Relaxed point defects in Y3CaInZnSe8 (Pmn21)

Each is one defect in a periodic cell, named by the atoms that it adds and removes. Nearby atoms may have rearranged, and its site needn't be the most stable one. Unless it was free, the lattice is the bulk crystal's, which may come from another functional.

One Se vacancy (Ca4In4Se31Y12Zn4, charge +2), relaxed in r2SCAN+rVV10:
55
Lattice="-8.2477 0 6.6945 -8.2477 0 -6.6945 0 -14.2464 0" pbc="T T T"
Zn -8.229 -9.332 -6.047
Se -8.21 -4.691 -5.059
Se -8.24 -11.591 -5.027
Se -10.176 -8.233 -4.954
Se -6.259 -8.233 -4.998
In -9.084 -2.771 -3.613
Y -10.263 -10.623 -3.352
Y -6.225 -10.619 -3.374
Y -8.198 -7.001 -3.259
Ca -3.966 -0.166 -3.163
Zn -12.257 -4.894 -2.715
Zn -4.154 -4.929 -2.693
Se -10.344 -13.043 -1.81
Se -6.165 -13.02 -1.793
Se -8.235 -9.394 -1.773
Se -14.201 -6.139 -1.753
Se -14.407 -13.021 -1.683
Se -2.101 -12.878 -1.678
Se -12.359 -9.552 -1.683
Se -4.151 -9.487 -1.724
Se -2.158 -6.002 -1.671
Se -4.172 -2.643 -1.731
Se -6.077 -6.012 -1.58
Se -10.314 -5.915 -1.598
Se -12.346 -2.638 -1.65
Se -8.215 -2.294 -1.356
In -12.322 -11.948 -0.585
In -4.218 -11.842 -0.566
Y -14.376 -3.925 -0.23
Y -2.1 -3.626 -0.159
Ca -8.285 -13.908 0.032
Ca -0.096 -13.86 0.003
Y -6.113 -3.672 0.045
Y -12.285 -7.349 0.083
Y -4.085 -7.308 0.1
Y -10.345 -3.597 0.133
Zn -8.171 -9.37 0.644
Se -6.212 -1.211 1.514
Se -12.445 -4.863 1.563
Se -4.02 -4.837 1.561
Se -2.075 -1.233 1.552
Se -8.253 -11.594 1.696
Se -6.248 -8.261 1.73
Se -10.155 -8.231 1.686
Se -10.273 -1.205 1.668
Se -8.219 -4.64 1.76
Se -12.365 -11.955 1.941
Se -4.146 -11.898 1.947
In -8.182 -2.211 2.814
Y -10.276 -10.57 3.33
Y -6.247 -10.632 3.386
Y -8.24 -6.984 3.374
Ca -4.2 -0.227 3.368
Se -8.262 -9.343 4.922
Se -8.118 -2.25 5.381

One Se vacancy (Ca4In4Se31Y12Zn4, charge -2), loosely relaxed in r2SCAN+rVV10:
55
Lattice="-8.2477 0 6.6945 -8.2477 0 -6.6945 0 -14.2464 0" pbc="T T T"
Zn -8.251 -9.318 -6.068
Se -8.281 -11.588 -5.053
Se -6.283 -8.265 -4.968
Se -10.189 -8.224 -4.957
Se -8.195 -4.737 -4.887
Se -10.1 -1.242 -4.855
In -7.517 -2.031 -4.129
Y -10.305 -10.592 -3.373
Y -6.265 -10.62 -3.363
Y -8.204 -6.916 -3.209
Zn -12.395 -4.933 -2.683
Zn -4.02 -4.873 -2.623
Se -6.235 -13.053 -1.871
Se -10.346 -12.98 -1.851
Se -8.271 -9.405 -1.76
Se -12.428 -9.589 -1.683
Se -4.155 -9.576 -1.677
Se -12.472 -2.732 -1.663
Se -14.321 -6.166 -1.625
Se -10.429 -6.049 -1.61
Se -6.026 -5.984 -1.594
Se -4.011 -2.642 -1.629
Se -2.083 -5.981 -1.532
Se -8.229 -2.463 -1.532
In -12.364 -12.021 -0.605
In -4.239 -12.014 -0.608
Ca -8.322 -14.161 -0.075
Ca -0.183 -13.979 0.042
Y -14.385 -3.913 0.038
Y -10.31 -3.577 -0.023
Y -12.324 -7.332 0.086
Y -4.098 -7.245 0.069
Y -6.185 -3.512 0.075
Y -1.99 -3.525 0.226
Zn -8.221 -9.436 0.671
Se -10.701 -1.123 1.156
Se -6.112 -1.106 1.391
Se -12.294 -4.946 1.627
Se -4.133 -4.885 1.599
Se -8.293 -11.695 1.661
Se -10.192 -8.293 1.718
Se -6.293 -8.291 1.722
Se -8.273 -4.45 1.829
Se -12.423 -11.925 1.925
Se -4.162 -11.913 1.921
In -8.455 -1.684 2.976
Y -10.292 -10.65 3.337
Y -8.272 -6.828 3.328
Ca -12.394 -0.363 3.291
Ca -4.15 -0.355 3.328
Y -6.294 -10.678 3.351
Se -10.43 -13.062 4.893
Se -8.293 -9.349 4.885
Se -6.201 -13.062 4.981
Se -8.046 -2.342 5.723

One Se vacancy (Ca4In4Se31Y12Zn4, charge +1, atomic moments summing to 0.6 μB), relaxed in r2SCAN+rVV10:
55
Lattice="-8.2477 0 6.6945 -8.2477 0 -6.6945 0 -14.2464 0" pbc="T T T"
Zn -8.234 -9.356 -6.051
Se -8.181 -4.679 -5.072
Se -8.237 -11.604 -5.009
Se -6.247 -8.268 -5.013
Se -10.178 -8.244 -4.971
Y -6.224 -10.62 -3.355
In -9.663 -3.06 -3.417
Y -10.249 -10.602 -3.334
Y -8.179 -6.947 -3.331
Ca -3.942 -0.172 -3.144
Zn -12.263 -4.867 -2.711
Zn -4.12 -4.919 -2.714
Se -10.33 -13.013 -1.784
Se -6.131 -13.006 -1.764
Se -8.22 -9.352 -1.787
Se -14.406 -13.021 -1.687
Se -12.367 -9.552 -1.678
Se -4.133 -9.479 -1.729
Se -14.197 -6.132 -1.747
Se -2.138 -5.98 -1.653
Se -4.118 -2.647 -1.741
Se -10.333 -5.976 -1.605
Se -6.059 -5.998 -1.612
Se -12.417 -2.605 -1.607
Se -8.16 -2.267 -1.433
In -12.333 -11.95 -0.58
In -4.174 -11.831 -0.559
Y -14.404 -3.941 -0.161
Y -2.072 -3.584 -0.067
Ca -8.263 -13.976 0.025
Ca -0.102 -13.906 0.039
Y -10.284 -3.567 0.035
Y -6.135 -3.601 -0.024
Y -12.277 -7.337 0.088
Y -4.088 -7.27 0.082
Zn -8.151 -9.375 0.631
Se -12.369 -4.859 1.541
Se -2.057 -1.19 1.535
Se -4.085 -4.837 1.556
Se -6.196 -1.202 1.558
Se -8.246 -11.605 1.674
Se -6.243 -8.259 1.733
Se -10.136 -8.233 1.682
Se -8.21 -4.65 1.72
Se -10.272 -1.222 1.664
Se -12.366 -11.959 1.95
Se -4.131 -11.868 1.955
In -8.179 -2.238 2.807
Y -10.266 -10.568 3.31
Ca -4.145 -0.215 3.344
Y -6.251 -10.636 3.383
Y -8.238 -6.959 3.385
Se -8.262 -9.343 4.915
Se -10.31 -12.858 5.008
Se -8.116 -2.267 5.368

One Ca vacancy (Ca3In4Se32Y12Zn4, charge -2), relaxed in r2SCAN+rVV10:
55
Lattice="-8.2477 0 6.6945 -8.2477 0 -6.6945 0 -14.2464 0" pbc="T T T"
Zn -8.246 -9.44 -5.991
Se -8.249 -11.685 -5.066
Se -10.201 -8.238 -4.973
Se -6.29 -8.242 -4.976
Se -8.246 -4.675 -5.016
In -8.245 -2.147 -4.009
Y -10.212 -10.667 -3.402
Y -6.284 -10.668 -3.403
Y -8.244 -6.935 -3.293
Ca -12.401 -0.203 -3.279
Ca -4.093 -0.202 -3.277
Zn -12.373 -4.872 -2.706
Zn -4.117 -4.873 -2.705
Se -8.247 -9.35 -1.779
Se -10.317 -12.985 -1.731
Se -6.177 -12.984 -1.728
Se -12.334 -9.523 -1.718
Se -4.159 -9.522 -1.72
Se -12.375 -2.634 -1.675
Se -4.119 -2.635 -1.676
Se -14.32 -5.989 -1.626
Se -10.414 -5.989 -1.63
Se -6.076 -5.992 -1.628
Se -2.169 -5.985 -1.627
Se -8.246 -2.358 -1.441
In -12.418 -11.945 -0.618
In -4.075 -11.942 -0.618
Y -14.412 -3.56 0.021
Y -10.36 -3.604 -0.006
Y -6.132 -3.604 -0.006
Y -2.08 -3.559 0.02
Ca -8.247 -14.034 0.056
Y -12.364 -7.301 0.068
Y -4.123 -7.301 0.068
Zn -8.245 -9.369 0.658
Se -12.361 -4.898 1.56
Se -4.131 -4.898 1.56
Se -8.245 -4.726 1.642
Se -14.351 -1.285 1.635
Se -10.268 -1.278 1.632
Se -6.225 -1.277 1.628
Se -2.142 -1.287 1.638
Se -8.249 -11.618 1.675
Se -10.202 -8.268 1.735
Se -6.288 -8.272 1.734
Se -12.355 -11.88 1.916
Se -4.139 -11.879 1.918
In -8.245 -2.359 2.855
Y -10.256 -10.688 3.413
Y -6.239 -10.69 3.414
Y -8.244 -6.969 3.426
Se -10.282 -13.002 4.998
Se -6.213 -13.006 5.001
Se -8.247 -9.351 4.952
Se -8.245 -2.218 5.355

One Ca vacancy (Ca3In4Se32Y12Zn4, charge -1, atomic moments summing to 0.6 μB), relaxed in r2SCAN+rVV10:
55
Lattice="-8.2477 0 6.6945 -8.2477 0 -6.6945 0 -14.2464 0" pbc="T T T"
Zn -8.246 -9.433 -5.984
Se -8.248 -11.695 -5.077
Se -10.202 -8.24 -4.969
Se -6.289 -8.244 -4.972
Se -8.246 -4.661 -5.012
In -8.246 -2.151 -4.012
Y -10.21 -10.666 -3.406
Y -6.285 -10.667 -3.406
Y -8.243 -6.942 -3.286
Ca -12.406 -0.209 -3.273
Ca -4.088 -0.207 -3.275
Zn -12.362 -4.878 -2.705
Zn -4.128 -4.879 -2.704
Se -8.246 -9.362 -1.78
Se -10.314 -12.998 -1.748
Se -6.177 -12.998 -1.745
Se -12.329 -9.53 -1.712
Se -4.165 -9.53 -1.712
Se -12.369 -2.629 -1.68
Se -4.128 -2.628 -1.683
Se -14.309 -6.004 -1.636
Se -10.409 -5.987 -1.621
Se -6.081 -5.991 -1.62
Se -2.18 -5.998 -1.636
Se -8.246 -2.335 -1.451
In -12.387 -11.941 -0.61
In -4.103 -11.939 -0.609
Y -14.414 -3.607 -0.015
Y -10.354 -3.607 -0.003
Y -6.14 -3.608 -0.004
Y -2.082 -3.602 -0.013
Ca -8.247 -14.014 0.057
Y -12.362 -7.306 0.075
Y -4.125 -7.305 0.075
Zn -8.243 -9.373 0.653
Se -12.366 -4.886 1.561
Se -4.127 -4.886 1.56
Se -14.352 -1.272 1.602
Se -10.266 -1.267 1.634
Se -6.226 -1.267 1.631
Se -2.143 -1.274 1.61
Se -8.248 -11.617 1.692
Se -10.196 -8.265 1.733
Se -6.292 -8.269 1.734
Se -8.245 -4.711 1.659
Se -12.339 -11.888 1.93
Se -4.156 -11.889 1.931
In -8.245 -2.34 2.855
Y -10.254 -10.653 3.411
Y -6.242 -10.657 3.412
Y -8.244 -6.967 3.424
Se -10.289 -13.006 5.018
Se -6.205 -13.009 5.024
Se -8.247 -9.347 4.96
Se -8.247 -2.224 5.372

One Y vacancy (Ca4In4Se32Y11Zn4, charge -3), relaxed in r2SCAN+rVV10:
55
Lattice="-8.2477 0 6.6945 -8.2477 0 -6.6945 0 -14.2464 0" pbc="T T T"
Ca -8.25 -13.981 -6.628
Zn -8.247 -9.311 -5.981
Se -8.247 -11.632 -4.991
Se -8.248 -4.755 -5.004
In -8.247 -2.401 -3.948
Y -10.214 -10.491 -3.348
Y -6.282 -10.488 -3.347
Ca -12.392 -0.25 -3.301
Ca -4.108 -0.249 -3.301
Zn -12.349 -4.88 -2.622
Zn -4.145 -4.879 -2.623
Se -10.355 -12.986 -1.766
Se -6.145 -12.984 -1.764
Se -8.249 -9.331 -1.766
Se -12.376 -9.522 -1.714
Se -4.117 -9.522 -1.713
Se -14.388 -5.953 -1.631
Se -10.459 -6.009 -1.614
Se -6.034 -6.007 -1.613
Se -2.107 -5.951 -1.632
Se -12.432 -2.594 -1.629
Se -4.065 -2.593 -1.628
Se -8.248 -2.341 -1.412
In -12.36 -11.895 -0.577
In -4.138 -11.895 -0.577
Y -10.387 -3.709 -0.067
Y -6.109 -3.708 -0.065
Ca -8.25 -14.001 -0.007
Y -12.385 -7.243 0.065
Y -4.109 -7.243 0.067
Y -14.45 -3.645 0.079
Y -2.046 -3.645 0.079
Zn -8.248 -9.428 0.602
Se -14.439 -8.344 1.589
Se -2.055 -8.347 1.589
Se -12.375 -4.844 1.622
Se -4.121 -4.843 1.624
Se -10.29 -1.254 1.571
Se -6.209 -1.253 1.57
Se -14.468 -1.22 1.622
Se -2.03 -1.223 1.626
Se -8.248 -11.669 1.706
Se -10.198 -8.276 1.715
Se -6.298 -8.278 1.713
Se -8.247 -4.705 1.656
Se -12.387 -11.926 1.952
Se -4.11 -11.927 1.951
In -8.25 -2.302 2.742
Y -10.269 -10.618 3.339
Y -6.226 -10.618 3.339
Y -8.247 -6.982 3.407
Se -8.247 -9.39 4.92
Se -10.334 -12.986 4.962
Se -6.165 -12.985 4.964
Se -8.249 -2.304 5.278

One Y vacancy (Ca4In4Se32Y11Zn4, charge -2, atomic moments summing to 0.6 μB), relaxed in r2SCAN+rVV10:
55
Lattice="-8.2477 0 6.6945 -8.2477 0 -6.6945 0 -14.2464 0" pbc="T T T"
Ca -8.25 -13.99 -6.631
Zn -8.246 -9.277 -5.978
Se -8.248 -11.596 -5.013
Se -8.248 -4.764 -5.003
In -8.248 -2.403 -3.949
Y -10.225 -10.543 -3.329
Y -6.269 -10.542 -3.33
Ca -12.391 -0.259 -3.305
Ca -4.108 -0.26 -3.306
Zn -12.361 -4.877 -2.628
Zn -4.136 -4.877 -2.629
Se -10.355 -12.994 -1.759
Se -6.142 -12.993 -1.758
Se -8.247 -9.363 -1.769
Se -12.389 -9.528 -1.7
Se -4.105 -9.529 -1.696
Se -14.38 -5.965 -1.621
Se -10.449 -6.01 -1.641
Se -6.046 -6.009 -1.635
Se -2.118 -5.963 -1.622
Se -12.435 -2.603 -1.636
Se -4.063 -2.603 -1.636
Se -8.249 -2.34 -1.414
In -12.373 -11.916 -0.577
In -4.123 -11.92 -0.578
Y -10.384 -3.687 -0.066
Y -6.113 -3.684 -0.063
Ca -8.249 -14.01 0.006
Y -12.356 -7.233 0.036
Y -4.139 -7.232 0.038
Y -14.451 -3.643 0.082
Y -2.046 -3.642 0.082
Zn -8.247 -9.373 0.621
Se -14.438 -8.326 1.632
Se -2.052 -8.322 1.636
Se -12.366 -4.855 1.615
Se -4.13 -4.854 1.616
Se -8.248 -4.709 1.639
Se -10.288 -1.259 1.571
Se -6.211 -1.257 1.572
Se -14.469 -1.224 1.62
Se -2.029 -1.225 1.623
Se -8.25 -11.632 1.674
Se -10.201 -8.259 1.719
Se -6.294 -8.262 1.719
Se -12.384 -11.92 1.952
Se -4.112 -11.92 1.952
In -8.25 -2.313 2.746
Y -10.265 -10.617 3.337
Y -6.233 -10.619 3.336
Y -8.248 -6.956 3.411
Se -10.323 -12.987 4.948
Se -8.248 -9.372 4.933
Se -6.174 -12.985 4.952
Se -8.249 -2.314 5.278

One Zn vacancy (Ca4In4Se32Y12Zn3, charge -1, atomic moments summing to 0.6 μB), loosely relaxed in r2SCAN+rVV10:
55
Lattice="-8.2477 0 6.6945 -8.2477 0 -6.6945 0 -14.2464 0" pbc="T T T"
Ca -8.249 -13.952 -6.652
Se -8.246 -11.598 -4.973
Se -8.249 -4.712 -5.048
Se -10.268 -8.251 -4.899
Se -6.227 -8.254 -4.901
In -8.248 -2.316 -3.943
Y -10.275 -10.583 -3.361
Y -6.22 -10.585 -3.358
Y -8.248 -7.01 -3.309
Ca -12.376 -0.233 -3.316
Ca -4.124 -0.234 -3.317
Zn -12.359 -4.889 -2.678
Zn -4.14 -4.889 -2.678
Se -10.341 -12.994 -1.763
Se -6.157 -12.995 -1.76
Se -8.249 -9.377 -1.754
Se -12.389 -9.539 -1.677
Se -4.106 -9.539 -1.675
Se -12.364 -2.623 -1.676
Se -4.138 -2.623 -1.675
Se -14.326 -5.986 -1.628
Se -10.419 -6.012 -1.625
Se -6.077 -6.019 -1.623
Se -2.17 -5.98 -1.631
Se -8.25 -2.351 -1.417
In -12.382 -11.928 -0.578
In -4.115 -11.929 -0.577
Ca -8.25 -13.998 0.018
Y -10.358 -3.651 -0.006
Y -6.142 -3.653 -0.007
Y -14.385 -3.625 -0.014
Y -2.114 -3.623 -0.014
Y -12.421 -7.321 0.116
Y -4.071 -7.321 0.117
Zn -8.249 -9.37 0.667
Se -12.378 -4.863 1.584
Se -4.12 -4.862 1.583
Se -10.286 -1.262 1.589
Se -6.212 -1.262 1.585
Se -14.46 -1.241 1.589
Se -2.038 -1.241 1.592
Se -8.249 -11.636 1.653
Se -10.212 -8.245 1.702
Se -6.286 -8.246 1.699
Se -8.249 -4.741 1.658
Se -12.342 -11.897 1.95
Se -4.155 -11.898 1.95
In -8.248 -2.339 2.751
Y -10.195 -10.582 3.38
Y -6.301 -10.581 3.378
Y -8.248 -7.055 3.454
Se -10.336 -13.008 4.938
Se -6.163 -13.007 4.94
Se -8.248 -9.376 4.956
Se -8.249 -2.321 5.28

One In vacancy (Ca4In3Se32Y12Zn4, charge -3), relaxed in r2SCAN+rVV10:
55
Lattice="-8.2477 0 6.6945 -8.2477 0 -6.6945 0 -14.2464 0" pbc="T T T"
Ca -8.248 -14.137 -6.515
Zn -8.248 -9.37 -6.015
Se -8.25 -11.615 -4.99
Se -10.22 -8.276 -4.972
Se -6.272 -8.284 -4.972
Se -8.245 -4.72 -5.025
Y -8.243 -6.833 -3.365
Y -10.257 -10.613 -3.309
Y -6.239 -10.617 -3.309
Ca -12.297 -0.306 -3.344
Ca -4.198 -0.305 -3.342
Zn -12.4 -4.87 -2.695
Zn -4.087 -4.868 -2.693
Se -8.246 -9.32 -1.776
Se -10.348 -12.973 -1.707
Se -6.148 -12.974 -1.703
Se -12.396 -9.555 -1.668
Se -4.099 -9.555 -1.668
Se -10.442 -6.032 -1.651
Se -6.049 -6.029 -1.65
Se -12.432 -2.658 -1.665
Se -4.06 -2.657 -1.663
Se -14.344 -5.973 -1.582
Se -2.146 -5.972 -1.582
Se -8.247 -2.416 -1.56
In -12.439 -11.987 -0.575
In -4.055 -11.986 -0.576
Y -10.271 -3.552 -0.129
Y -6.222 -3.549 -0.127
Ca -8.25 -14.187 -0.044
Y -12.385 -7.236 0.06
Y -4.108 -7.237 0.058
Y -14.417 -3.497 0.23
Y -2.074 -3.498 0.231
Zn -8.249 -9.37 0.659
Se -14.363 -1.159 1.538
Se -2.128 -1.162 1.541
Se -8.249 -11.65 1.634
Se -12.282 -4.879 1.572
Se -4.21 -4.879 1.571
Se -8.245 -4.736 1.64
Se -10.284 -1.265 1.62
Se -6.214 -1.261 1.62
Se -10.197 -8.25 1.734
Se -6.297 -8.255 1.73
Se -12.379 -11.88 1.953
Se -4.115 -11.879 1.952
In -8.249 -2.345 2.78
Y -10.246 -10.639 3.334
Y -6.249 -10.64 3.334
Y -8.245 -6.907 3.473
Se -10.284 -13.006 4.916
Se -6.212 -13.005 4.918
Se -8.247 -9.375 4.933
Se -8.247 -2.385 5.3

One In vacancy (Ca4In3Se32Y12Zn4, charge -2, atomic moments summing to 0.6 μB), relaxed in r2SCAN+rVV10:
55
Lattice="-8.2477 0 6.6945 -8.2477 0 -6.6945 0 -14.2464 0" pbc="T T T"
Ca -8.245 -14.081 -6.593
Zn -8.248 -9.367 -6.02
Se -8.25 -11.616 -5
Se -10.213 -8.26 -4.974
Se -6.279 -8.268 -4.975
Se -8.244 -4.649 -4.959
Y -8.242 -6.83 -3.351
Y -10.252 -10.6 -3.318
Y -6.244 -10.605 -3.318
Ca -12.32 -0.294 -3.317
Ca -4.178 -0.293 -3.319
Zn -12.41 -4.865 -2.684
Zn -4.078 -4.859 -2.681
Se -8.247 -9.309 -1.779
Se -10.337 -12.975 -1.729
Se -6.159 -12.975 -1.725
Se -12.395 -9.544 -1.679
Se -4.1 -9.544 -1.679
Se -14.345 -5.992 -1.582
Se -10.45 -6.017 -1.648
Se -6.041 -6.012 -1.648
Se -2.147 -5.993 -1.586
Se -12.444 -2.635 -1.635
Se -4.047 -2.629 -1.628
Se -8.247 -2.402 -1.572
In -12.403 -11.957 -0.58
In -4.091 -11.957 -0.58
Y -10.261 -3.551 -0.12
Y -6.232 -3.547 -0.117
Ca -8.249 -14.174 -0.043
Y -12.371 -7.247 0.077
Y -4.122 -7.249 0.075
Y -14.438 -3.597 0.174
Y -2.051 -3.608 0.171
Zn -8.249 -9.377 0.653
Se -8.25 -11.654 1.636
Se -12.288 -4.868 1.58
Se -4.204 -4.87 1.579
Se -8.245 -4.737 1.644
Se -10.29 -1.258 1.622
Se -6.209 -1.254 1.623
Se -14.439 -1.188 1.563
Se -2.056 -1.193 1.561
Se -10.197 -8.259 1.734
Se -6.297 -8.264 1.729
Se -12.385 -11.897 1.95
Se -4.109 -11.898 1.95
In -8.249 -2.345 2.772
Y -10.247 -10.644 3.333
Y -6.249 -10.645 3.332
Y -8.243 -6.927 3.456
Se -10.316 -13.015 4.931
Se -6.179 -13.013 4.932
Se -8.247 -9.384 4.929
Se -8.246 -2.388 5.294

One interstitial Se atom (Ca4In4Se33Y12Zn4, charge -2), relaxed in r2SCAN+rVV10:
57
Lattice="-8.2477 0 6.6945 -8.2477 0 -6.6945 0 -14.2464 0" pbc="T T T"
Ca -8.294 -13.919 -6.618
Zn -8.577 -9.443 -6.097
Se -6.707 -8.164 -5.256
Se -8.264 -4.64 -5.032
Se -8.169 -11.581 -4.94
In -8.207 -2.249 -3.916
Y -10.235 -10.637 -3.333
Y -6.029 -10.267 -3.319
Y -8.403 -6.945 -3.348
Ca -12.375 -0.255 -3.153
Zn -12.376 -5.021 -2.783
Zn -4.123 -4.763 -2.687
Se -6.216 -13.039 -1.832
Se -8.209 -9.314 -1.815
Se -12.373 -2.731 -1.759
Se -14.426 -12.975 -1.665
Se -10.325 -12.977 -1.666
Se -6.192 -5.801 -1.701
Se -12.373 -9.483 -1.638
Se -14.277 -6.05 -1.578
Se -10.471 -6.048 -1.585
Se -4.122 -2.51 -1.625
Se -8.242 -2.28 -1.391
Se -4.121 -10.072 -1.12
In -12.375 -11.85 -0.555
In -4.125 -12.515 -0.419
Y -4.12 -7.378 -0.444
Y -14.396 -3.65 -0.059
Y -10.348 -3.65 -0.06
Y -6.115 -3.57 0.034
Y -2.131 -3.572 0.035
Ca -8.208 -13.917 0.075
Y -12.372 -7.39 0.479
Zn -7.92 -9.443 0.598
Se -9.79 -8.162 1.44
Se -4.124 -4.992 1.46
Se -14.444 -1.24 1.537
Se -10.302 -1.242 1.539
Se -12.37 -4.75 1.582
Se -6.071 -8.278 1.721
Se -2.176 -8.277 1.722
Se -8.229 -4.64 1.66
Se -6.203 -1.203 1.66
Se -2.049 -1.205 1.663
Se -8.33 -11.58 1.753
Se -12.374 -11.866 1.962
Se -4.125 -12.041 2.092
In -8.289 -2.25 2.779
Se -12.375 -8.127 3.295
Y -8.09 -6.948 3.342
Ca -12.372 -0.201 3.317
Y -6.263 -10.636 3.361
Y -10.47 -10.268 3.375
Se -10.282 -13.038 4.859
Se -8.29 -9.312 4.879
Se -10.3 -5.799 4.993
Se -8.253 -2.28 5.304

One interstitial Se atom (Ca4In4Se33Y12Zn4, charge -1, atomic moments summing to 0.7 μB), relaxed in r2SCAN+rVV10:
57
Lattice="-8.2477 0 6.6945 -8.2477 0 -6.6945 0 -14.2464 0" pbc="T T T"
Ca -8.263 -13.925 -6.631
Zn -8.487 -9.388 -6.083
Se -6.57 -8.174 -5.206
Se -8.159 -11.563 -4.97
Se -10.353 -8.238 -4.964
Se -8.273 -4.645 -5.037
In -8.222 -2.251 -3.922
Y -10.22 -10.627 -3.36
Y -6.073 -10.362 -3.293
Y -8.34 -6.928 -3.331
Ca -12.378 -0.24 -3.196
Se -4.089 -8.316 -3.134
Zn -12.382 -4.955 -2.758
Zn -4.119 -4.784 -2.675
Se -6.223 -13.056 -1.855
Se -8.219 -9.312 -1.812
Se -10.33 -12.962 -1.701
Se -12.37 -9.495 -1.705
Se -6.169 -5.827 -1.67
Se -2.065 -5.809 -1.667
Se -12.377 -2.689 -1.722
Se -4.129 -2.521 -1.656
Se -14.294 -6.035 -1.61
Se -10.46 -6.029 -1.618
Se -8.26 -2.29 -1.399
Se -4.145 -10.03 -1.063
In -12.372 -11.85 -0.571
In -4.135 -12.591 -0.454
Y -4.111 -7.314 -0.263
Y -14.395 -3.653 -0.041
Y -10.356 -3.65 -0.041
Y -6.126 -3.555 0.021
Y -2.129 -3.543 0.024
Ca -8.236 -13.929 0.059
Y -12.368 -7.361 0.265
Zn -7.998 -9.401 0.603
Se -9.922 -8.183 1.478
Se -4.125 -4.935 1.494
Se -14.451 -1.25 1.534
Se -10.296 -1.249 1.537
Se -12.373 -4.835 1.587
Se -6.208 -1.185 1.635
Se -2.044 -1.179 1.642
Se -8.332 -11.57 1.725
Se -6.143 -8.239 1.725
Se -8.23 -4.647 1.656
Se -4.124 -11.988 2.02
Se -12.373 -11.861 1.951
In -8.276 -2.252 2.772
Y -6.273 -10.622 3.335
Ca -12.375 -0.223 3.273
Y -10.418 -10.381 3.412
Y -8.157 -6.935 3.356
Se -10.286 -13.055 4.85
Se -8.278 -9.311 4.889
Se -6.172 -12.955 4.996
Se -8.24 -2.282 5.296

One interstitial Y atom (Ca4In4Se32Y13Zn4, charge +3), relaxed in r2SCAN+rVV10:
57
Lattice="-8.2477 0 6.6945 -8.2477 0 -6.6945 0 -14.2464 0" pbc="T T T"
Ca -8.217 -14.086 -6.666
Zn -8.315 -9.513 -6.11
Se -8.233 -11.683 -5.055
Se -8.242 -4.759 -5.06
Se -10.125 -8.298 -4.975
Se -6.209 -8.318 -5.01
In -8.241 -2.346 -3.925
Y -10.24 -10.72 -3.353
Y -6.277 -10.779 -3.332
Y -8.264 -6.959 -3.284
Ca -12.374 -0.283 -3.304
Zn -12.367 -4.81 -2.701
Zn -4.128 -4.469 -2.693
Se -10.322 -13.054 -1.761
Se -6.181 -13.09 -1.76
Se -12.371 -9.64 -1.766
Se -8.239 -9.376 -1.807
Se -14.342 -5.981 -1.687
Se -10.392 -5.975 -1.684
Se -5.963 -6.021 -1.682
Se -2.287 -6.019 -1.685
Se -4.124 -9.584 -1.637
Se -12.372 -2.633 -1.626
Se -4.124 -2.449 -1.526
Se -8.224 -2.423 -1.409
In -4.125 -12.179 -0.565
In -12.372 -12.036 -0.591
Y -12.367 -7.336 -0.278
Ca -8.28 -14.085 0.027
Y -14.406 -3.636 -0.009
Y -10.337 -3.632 -0.007
Y -6.141 -3.6 0.074
Y -2.107 -3.597 0.073
Y -4.125 -7.371 0.327
Zn -8.184 -9.514 0.581
Se -8.264 -11.683 1.64
Se -12.371 -5.018 1.591
Se -4.122 -4.9 1.588
Se -8.253 -4.756 1.638
Se -14.442 -1.319 1.596
Se -10.301 -1.317 1.6
Se -6.222 -1.264 1.615
Se -2.026 -1.266 1.619
Se -10.283 -8.318 1.685
Se -6.375 -8.3 1.715
Se -12.371 -11.897 1.931
Se -4.125 -11.927 1.919
In -8.253 -2.344 2.77
Y -6.257 -10.718 3.342
Y -12.371 -7.402 3.313
Ca -12.374 -0.249 3.299
Y -10.219 -10.779 3.365
Y -8.228 -6.956 3.414
Se -10.317 -13.092 4.934
Se -6.176 -13.051 4.936
Se -8.256 -9.375 4.891
Se -8.27 -2.423 5.286

One interstitial Y atom (Ca4In4Se32Y13Zn4, charge +2, atomic moments summing to 0.6 μB), relaxed in r2SCAN+rVV10:
57
Lattice="-8.2477 0 6.6945 -8.2477 0 -6.6945 0 -14.2464 0" pbc="T T T"
Ca -8.216 -14.081 -6.667
Zn -8.35 -9.515 -6.085
Se -8.239 -4.757 -5.056
Se -8.243 -11.695 -5.034
Se -10.165 -8.289 -4.979
Se -6.262 -8.331 -5.006
In -8.238 -2.351 -3.924
Y -10.251 -10.696 -3.351
Y -6.262 -10.75 -3.332
Y -8.271 -6.979 -3.291
Ca -12.374 -0.281 -3.312
Zn -12.37 -4.838 -2.698
Zn -4.127 -4.474 -2.691
Se -10.326 -13.051 -1.767
Se -6.19 -13.095 -1.767
Se -8.239 -9.385 -1.788
Se -12.371 -9.614 -1.745
Se -14.338 -5.995 -1.674
Se -10.401 -5.992 -1.676
Se -6.001 -5.983 -1.701
Se -2.247 -5.977 -1.705
Se -4.123 -9.612 -1.635
Se -12.372 -2.637 -1.637
Se -4.125 -2.451 -1.517
Se -8.227 -2.416 -1.408
In -4.126 -12.18 -0.581
In -12.371 -12.012 -0.599
Y -12.367 -7.329 -0.15
Ca -8.283 -14.081 0.027
Y -14.401 -3.653 -0.019
Y -10.341 -3.652 -0.02
Y -6.142 -3.623 0.071
Y -2.105 -3.622 0.068
Y -4.125 -7.344 0.188
Zn -8.144 -9.516 0.609
Se -12.371 -4.963 1.593
Se -4.123 -4.913 1.587
Se -8.256 -4.756 1.64
Se -14.443 -1.32 1.591
Se -10.303 -1.322 1.593
Se -6.227 -1.272 1.614
Se -2.023 -1.273 1.617
Se -8.252 -11.696 1.66
Se -10.231 -8.33 1.688
Se -6.329 -8.291 1.716
Se -12.371 -11.907 1.927
Se -4.124 -11.93 1.911
In -8.259 -2.35 2.77
Y -6.244 -10.697 3.344
Y -12.371 -7.4 3.302
Ca -12.373 -0.253 3.3
Y -10.233 -10.751 3.364
Y -8.22 -6.979 3.406
Se -10.31 -13.097 4.927
Se -6.172 -13.05 4.931
Se -8.256 -9.385 4.906
Se -8.267 -2.416 5.287
